Relaxed surfaces of YRbTi2O6 (P4/mmm)

Miller indices refer to the conventional cell with roughly a = 3.8 Å, c = 10.2 Å. A slab's termination, or an adsorbate's site, needn't be the most stable one. Unless it was free, the lattice is the bulk crystal's, which may come from another functional.

A (102) slab (24 O, 4 Rb, 8 Ti and 4 Y atoms), relaxed in r2SCAN+rVV10:
40
Lattice="3.7287 0 0 0 12.9216 0 0 0 26.6552" pbc="T T F"
O 0 10.794 7.792
O 1.864 7.593 8.119
O 1.864 4.436 8.183
Ti 1.864 11.258 8.361
Y 0 8.57 8.753
Rb 0 2.379 8.85
Ti 1.864 5.861 9.057
O 1.864 12.776 9.068
O 0 6.377 9.508
O 1.864 9.94 9.65
O 1.864 5.319 11.032
O 1.864 2.3 11.142
O 0 8.711 11.056
Ti 1.864 9.264 11.535
Rb 0 12.894 11.727
Y 0 6.451 11.791
Ti 1.864 3.674 12.114
O 0 4.226 12.525
O 1.864 10.595 12.547
O 1.864 7.63 12.613
O 1.864 3.15 14.042
O 1.864 0.185 14.108
O 0 6.553 14.13
Ti 1.864 7.106 14.541
Y 0 4.329 14.864
Rb 0 10.807 14.929
Ti 1.864 1.516 15.12
O 1.864 8.48 15.513
O 0 2.069 15.599
O 1.864 5.461 15.623
O 1.864 0.84 17.005
O 0 4.403 17.147
Ti 1.864 4.919 17.598
O 1.864 10.926 17.587
Rb 0 8.401 17.805
Y 0 2.21 17.902
Ti 1.864 12.444 18.294
O 1.864 3.187 18.536
O 1.864 6.344 18.472
O 0 12.908 18.864

A (001) slab (12 O, 2 Rb, 4 Ti and 2 Y atoms), relaxed in r2SCAN+rVV10:
20
Lattice="5.2731 0 0 0 5.2731 0 0 0 26.4525" pbc="T T F"
Rb 0 0 8.504
O 2.637 0 9.456
O 0 2.637 9.456
Ti 2.637 0 11.126
Ti 0 2.637 11.126
O 1.314 1.314 11.822
O 3.959 1.314 11.822
O 1.314 3.959 11.822
O 3.959 3.959 11.822
Y 0 0 13.238
Y 2.637 2.637 13.214
O 1.323 1.323 14.631
O 3.95 1.323 14.631
O 1.323 3.95 14.631
O 3.95 3.95 14.631
Ti 2.637 0 15.327
Ti 0 2.637 15.327
O 2.637 0 16.996
O 0 2.637 16.996
Rb 2.637 2.637 17.949
